Relaxed structures from a DFT study of an adatom of O on free-standing monolayer 1T-ZrSe2

They can include metastable forms and reference structures, such as a clean host or a free molecule. Learned potentials proposed many of the starting structures, and made any amorphous part.

A slab (OSe72Zr36, charge -1, net moment 1 μB), relaxed in r2SCAN+rVV10:
109
Lattice="22.7573 0 0 -11.3786 19.7084 0 0 0 19" pbc="T T F"
Se 9.465 1.087 7.185
Se 13.297 1.087 7.191
Se 7.541 4.356 7.209
Se 11.381 4.374 7.165
Se 15.22 4.355 7.219
Se -1.88 7.639 7.224
Se 1.877 7.641 7.221
Se 5.672 7.657 7.186
Se 9.477 7.671 7.164
Se 13.284 7.669 7.168
Se 17.085 7.655 7.193
Se -0.001 10.942 7.162
Se -3.79 10.952 7.165
Se 3.789 10.955 7.165
Se 7.587 10.973 7.189
Se 11.379 11.002 7.213
Se 15.171 10.97 7.19
Se -1.905 14.24 7.16
Se 1.906 14.241 7.163
Se -5.705 14.265 7.22
Se 5.704 14.267 7.226
Se -3.827 17.518 7.218
Se 0.002 17.515 7.164
Se 3.828 17.519 7.228
Se 5.621 1.072 7.326
Se 17.136 1.073 7.34
Se 3.737 4.339 7.327
Se 19.018 4.336 7.338
Se 9.492 14.305 7.332
Se 13.262 14.304 7.329
Se -0.004 4.332 7.384
Se -7.632 17.547 7.38
Se 7.629 17.548 7.389
Se 1.748 1.015 7.735
Se 21.006 1.015 7.744
Se 11.376 17.689 7.734
Zr 11.378 0.002 8.728
Zr 9.476 3.281 8.73
Zr 13.281 3.281 8.736
Zr 7.577 6.57 8.731
Zr 11.378 6.572 8.72
Zr 15.179 6.57 8.74
Zr -5.689 9.857 8.732
Zr -1.9 9.854 8.742
Zr 1.899 9.855 8.741
Zr 5.689 9.857 8.729
Zr 9.479 9.864 8.733
Zr 13.277 9.865 8.735
Zr -3.799 13.142 8.74
Zr -0.001 13.143 8.71
Zr 3.798 13.142 8.744
Zr -1.9 16.432 8.739
Zr 1.899 16.432 8.744
Zr 7.562 -0.001 8.79
Zr 15.195 -0.001 8.802
Zr -3.779 6.555 8.8
Zr 3.778 6.556 8.791
Zr -7.594 13.162 8.795
Zr 7.593 13.162 8.798
Zr -5.698 16.431 8.849
Zr 5.672 3.277 8.855
Zr 17.085 3.277 8.869
Zr 0 6.567 8.851
Zr 11.378 13.161 8.859
Zr 5.697 16.43 8.859
Zr -1.87 3.264 9.04
Zr 1.871 3.264 9.03
Zr -9.494 16.461 9.029
Zr 9.492 16.461 9.034
Zr -7.624 19.702 9.031
Zr 7.622 19.701 9.044
Zr -0.001 0.008 10.068
Se 11.376 2.192 10.298
Se 9.49 5.481 10.29
Se 13.263 5.482 10.295
Se -3.798 8.807 10.32
Se 0 8.83 10.338
Se 3.798 8.804 10.316
Se 7.585 8.76 10.298
Se 11.378 8.75 10.292
Se 15.171 8.763 10.302
Se -5.655 12.022 10.318
Se 5.655 12.019 10.319
Se -1.884 12.056 10.295
Se 1.882 12.055 10.296
Se -3.736 15.3 10.335
Se -0.002 15.316 10.294
Se 3.734 15.297 10.342
Se -1.859 18.6 10.314
Se 1.854 18.599 10.319
Se 7.637 2.197 10.355
Se 15.117 2.197 10.366
Se 5.719 5.52 10.356
Se 17.038 5.522 10.366
Se 9.46 11.997 10.361
Se 13.297 11.999 10.36
Se 3.877 2.242 10.542
Se -1.931 5.635 10.46
Se 1.934 5.633 10.454
Se -7.472 15.225 10.453
Se 7.472 15.222 10.46
Se 11.38 15.233 10.544
Se -5.539 18.572 10.452
Se 5.537 18.57 10.463
Se 18.883 2.242 10.554
Se 0.005 2.703 10.776
Se -9.052 18.366 10.77
Se 9.052 18.362 10.778
O -0.002 0.021 11.84

A slab (OSe72Zr36, charge -1, net moment 1 μB), relaxed in rev-vdW-DF2:
109
Lattice="22.6628 0 0 -11.3314 19.6266 0 0 0 19" pbc="T T F"
Se 11.333 4.354 7.146
Se 9.436 7.639 7.145
Se 13.23 7.638 7.148
Se 9.422 1.076 7.178
Se 13.242 1.077 7.18
Se 7.502 4.333 7.196
Se 15.161 4.334 7.2
Se -1.866 7.604 7.224
Se 1.865 7.605 7.223
Se 5.642 7.624 7.178
Se 17.02 7.623 7.181
Se -3.77 10.909 7.161
Se 0 10.895 7.16
Se 3.77 10.91 7.16
Se 7.552 10.932 7.179
Se 15.111 10.931 7.18
Se 11.332 10.966 7.198
Se -5.68 14.211 7.223
Se -1.898 14.182 7.16
Se 1.898 14.182 7.16
Se 5.681 14.212 7.224
Se -3.815 17.442 7.222
Se 0 17.439 7.16
Se 3.816 17.442 7.224
Se 5.593 1.062 7.328
Se 17.069 1.062 7.329
Se 3.715 4.316 7.328
Se 18.947 4.317 7.329
Se 9.453 14.255 7.33
Se 13.21 14.254 7.329
Se 0 4.31 7.388
Se -7.602 17.474 7.389
Se 7.601 17.474 7.39
Se 1.735 1.005 7.739
Se 20.924 1.006 7.736
Se 11.33 17.625 7.741
Zr 11.331 0.001 8.738
Zr 9.437 3.266 8.73
Zr 13.226 3.266 8.734
Zr 7.545 6.543 8.73
Zr 11.331 6.544 8.718
Zr 15.117 6.543 8.736
Zr -5.665 9.815 8.739
Zr 5.665 9.816 8.737
Zr 9.439 9.824 8.731
Zr 13.223 9.824 8.733
Zr 0 13.087 8.723
Zr -3.761 6.525 8.81
Zr 3.761 6.525 8.808
Zr -1.892 9.811 8.759
Zr 1.892 9.811 8.758
Zr -7.563 13.11 8.809
Zr -3.783 13.086 8.759
Zr 3.783 13.086 8.759
Zr 7.563 13.11 8.81
Zr -1.891 16.363 8.758
Zr 1.891 16.363 8.759
Zr -3.803 19.624 8.808
Zr 3.802 19.624 8.81
Zr 5.649 3.263 8.869
Zr 17.014 3.263 8.873
Zr 0 6.537 8.877
Zr 11.331 13.106 8.87
Zr -5.673 16.361 8.876
Zr 5.673 16.361 8.878
Zr -1.862 3.248 9.055
Zr 1.862 3.248 9.056
Zr -9.453 16.393 9.056
Zr 9.452 16.393 9.059
Zr -7.591 19.619 9.055
Zr 7.59 19.619 9.056
Zr -0.001 0.005 10.063
Se 11.33 2.186 10.319
Se 9.452 5.459 10.306
Se 13.209 5.459 10.31
Se 7.558 8.722 10.317
Se 11.331 8.713 10.308
Se 15.105 8.724 10.321
Se -3.785 8.77 10.349
Se 3.785 8.769 10.348
Se -5.631 11.967 10.349
Se -1.874 12.005 10.329
Se 1.874 12.004 10.329
Se 5.631 11.966 10.348
Se 0 15.25 10.328
Se -1.847 18.523 10.348
Se 1.846 18.523 10.348
Se 7.61 2.191 10.383
Se 15.053 2.191 10.386
Se 5.701 5.497 10.383
Se 16.963 5.497 10.387
Se 0 8.795 10.376
Se 9.423 11.943 10.385
Se 13.24 11.944 10.385
Se -3.717 15.233 10.375
Se 3.716 15.232 10.376
Se -1.928 5.612 10.497
Se 1.929 5.612 10.497
Se -7.438 15.154 10.496
Se 7.438 15.153 10.498
Se -5.51 18.494 10.495
Se 5.509 18.494 10.497
Se 3.863 2.233 10.58
Se 18.801 2.232 10.581
Se 11.332 15.166 10.581
Se -0.001 2.694 10.815
Se -9.004 18.285 10.815
Se 9.002 18.285 10.817
O 0.001 0.006 11.855

A slab (OSe72Zr36, charge -2), relaxed in rev-vdW-DF2:
109
Lattice="22.6628 0 0 -11.3314 19.6266 0 0 0 19" pbc="T T F"
Se 9.423 1.071 7.149
Se 13.244 1.071 7.15
Se 11.333 4.352 7.112
Se 9.435 7.637 7.116
Se 13.23 7.637 7.114
Se -3.764 10.909 7.143
Se 0.002 10.892 7.148
Se 3.767 10.909 7.146
Se -1.895 14.178 7.145
Se 1.899 14.178 7.147
Se 0.002 17.431 7.14
Se 7.502 4.331 7.166
Se 15.163 4.33 7.164
Se -1.861 7.604 7.207
Se 1.865 7.604 7.209
Se 5.639 7.623 7.156
Se 17.027 7.622 7.153
Se 7.55 10.931 7.156
Se 15.116 10.931 7.153
Se 11.332 10.964 7.168
Se -5.675 14.209 7.204
Se 5.678 14.209 7.207
Se -3.812 17.436 7.203
Se 3.816 17.436 7.204
Se 5.596 1.058 7.298
Se 17.07 1.058 7.299
Se 3.715 4.316 7.302
Se 18.951 4.316 7.3
Se 9.452 14.251 7.302
Se 13.213 14.251 7.301
Se 0.001 4.313 7.365
Se -7.595 17.47 7.362
Se 7.597 17.468 7.363
Se 1.733 0.999 7.715
Se 20.933 0.999 7.715
Se 11.333 17.627 7.715
Zr 9.44 3.261 8.698
Zr 13.228 3.261 8.697
Zr 7.545 6.541 8.702
Zr 11.333 6.541 8.687
Zr 15.121 6.541 8.699
Zr -5.661 9.813 8.713
Zr -1.89 9.807 8.746
Zr 1.894 9.808 8.748
Zr 5.664 9.814 8.717
Zr 9.439 9.821 8.702
Zr 13.228 9.822 8.7
Zr -3.781 13.082 8.744
Zr 0.002 13.083 8.711
Zr 3.785 13.083 8.747
Zr -1.889 16.359 8.742
Zr 1.893 16.359 8.743
Zr 0.002 19.622 8.709
Zr 5.652 3.259 8.838
Zr 17.017 3.26 8.837
Zr -3.756 6.521 8.787
Zr 3.76 6.521 8.789
Zr -7.56 13.109 8.786
Zr 7.564 13.109 8.788
Zr 11.333 13.102 8.839
Zr -3.801 19.618 8.782
Zr 3.805 19.618 8.784
Zr 0.003 6.531 8.863
Zr -5.672 16.358 8.858
Zr 5.677 16.359 8.861
Zr -1.859 3.24 9.022
Zr 1.866 3.239 9.023
Zr -9.455 16.391 9.022
Zr 9.458 16.392 9.023
Zr -7.591 19.616 9.021
Zr 7.594 19.619 9.02
Zr 0.003 -0.002 10.097
Se 11.333 2.187 10.285
Se 9.455 5.455 10.273
Se 13.212 5.456 10.272
Se 7.563 8.718 10.291
Se 11.334 8.71 10.274
Se 15.104 8.718 10.287
Se -3.788 8.764 10.326
Se 3.791 8.764 10.329
Se -5.634 11.962 10.324
Se -1.874 12.002 10.313
Se 1.876 12.002 10.315
Se 5.637 11.962 10.328
Se 0.001 15.25 10.311
Se -1.844 18.526 10.321
Se 1.847 18.526 10.322
Se 7.612 2.191 10.352
Se 15.054 2.192 10.352
Se 5.706 5.492 10.356
Se 16.96 5.492 10.353
Se 0.001 8.789 10.36
Se 9.428 11.939 10.356
Se 13.239 11.939 10.354
Se -3.717 15.231 10.356
Se 3.72 15.232 10.358
Se 3.866 2.229 10.549
Se 18.8 2.229 10.548
Se -1.931 5.602 10.473
Se 1.933 5.602 10.475
Se -7.442 15.151 10.471
Se 7.446 15.152 10.473
Se 11.333 15.165 10.55
Se -5.51 18.497 10.469
Se 5.514 18.497 10.471
Se 0.002 2.687 10.789
Se -8.999 18.281 10.787
Se 9.004 18.282 10.788
O 0 0.003 11.888
